Relaxed structures: In0.1875Ga0.8125As0.3125P0.6875/In0.1875Al0.8125As0.3125P0.6875 on GaAs(001)

Each layer is strained to the substrate's lattice, and an alloy is one quasirandom cell.

A superlattice of the two layers (Al20As12Ga20In8P36), relaxed in r2SCAN:
96
Lattice="7.9917 0 0 0 7.9917 0 0 0 33.2107" pbc="T T T"
Ga 0.006 4.028 0.641
Ga 3.993 4.051 0.69
Ga 3.995 7.937 0.723
In 0.002 7.963 0.657
P 2.001 4.023 2.005
P 5.995 4.029 1.988
P 2.075 7.964 2.118
P 5.918 7.959 2.116
Ga 1.994 2.03 3.342
Ga 6.004 2.041 3.317
Ga 5.977 5.947 3.426
Ga 2.018 5.958 3.421
P 7.982 2.094 4.626
P 0.006 5.889 4.713
As 4.015 2.015 4.751
P 3.993 5.968 4.801
In 7.968 0.028 6.087
Ga 0.022 3.956 6.103
Ga 4.019 7.962 6.142
Ga 3.967 4.014 6.166
P 1.99 3.899 7.469
As 2.075 0.101 7.586
As 5.993 3.988 7.559
As 5.921 7.988 7.683
Ga 2.027 2.083 9.005
In 1.978 5.919 8.983
Ga 6.004 5.946 9.04
Ga 5.964 2.037 9.056
P 0.01 2.105 10.323
P 3.986 2.027 10.429
P 7.903 5.887 10.417
As 4.069 5.982 10.521
In 7.984 0.02 11.782
Ga 4.001 0.074 11.848
Ga 7.97 3.977 11.8
Ga 4.006 3.934 11.852
P 1.994 3.985 13.139
P 2.073 0.011 13.233
P 5.99 3.966 13.171
P 5.916 0.026 13.251
Ga 1.979 2.026 14.518
Ga 6.01 2.022 14.547
Ga 2.032 5.966 14.508
Ga 5.959 5.967 14.512
P 0.006 2.087 15.85
P 0.002 5.901 15.78
P 3.993 5.985 15.904
As 3.988 2.004 15.95
Al 0.006 4.022 17.231
Al 3.992 4.052 17.288
Al 3.995 7.934 17.31
In 0.003 7.962 17.253
P 1.995 4.025 18.6
P 6 4.029 18.582
P 2.081 7.964 18.719
P 5.913 7.959 18.717
Al 1.994 2.029 19.938
Al 6.006 2.038 19.916
Al 2.016 5.961 20.02
Al 5.979 5.951 20.021
P 7.985 2.104 21.225
As 4.014 2.017 21.349
P 0.005 5.888 21.307
P 3.994 5.969 21.399
In 7.968 0.03 22.693
Al 0.025 3.964 22.712
Al 4.019 7.965 22.736
Al 3.972 4.014 22.771
P 1.992 3.888 24.077
As 2.083 0.105 24.191
As 6 3.988 24.165
As 5.911 0.001 24.288
Al 2.024 2.076 25.622
In 1.988 5.921 25.594
Al 6.011 5.953 25.639
Al 5.969 2.036 25.664
P 0.009 2.11 26.935
P 3.987 2.022 27.038
P 7.904 5.886 27.029
As 4.085 5.986 27.138
In 7.985 0.02 28.402
Al 7.974 3.978 28.419
Al 4.002 0.073 28.461
Al 4.008 3.936 28.462
P 1.996 3.988 29.756
P 5.992 3.97 29.788
P 2.079 0.011 29.861
P 5.912 0.024 29.881
Al 1.977 2.029 31.136
Al 2.031 5.965 31.13
Al 5.961 5.966 31.137
Al 6.018 2.025 31.166
P 0.003 5.903 32.391
P 0.008 2.091 32.465
P 3.994 5.988 32.517
As 3.99 2.002 32.554
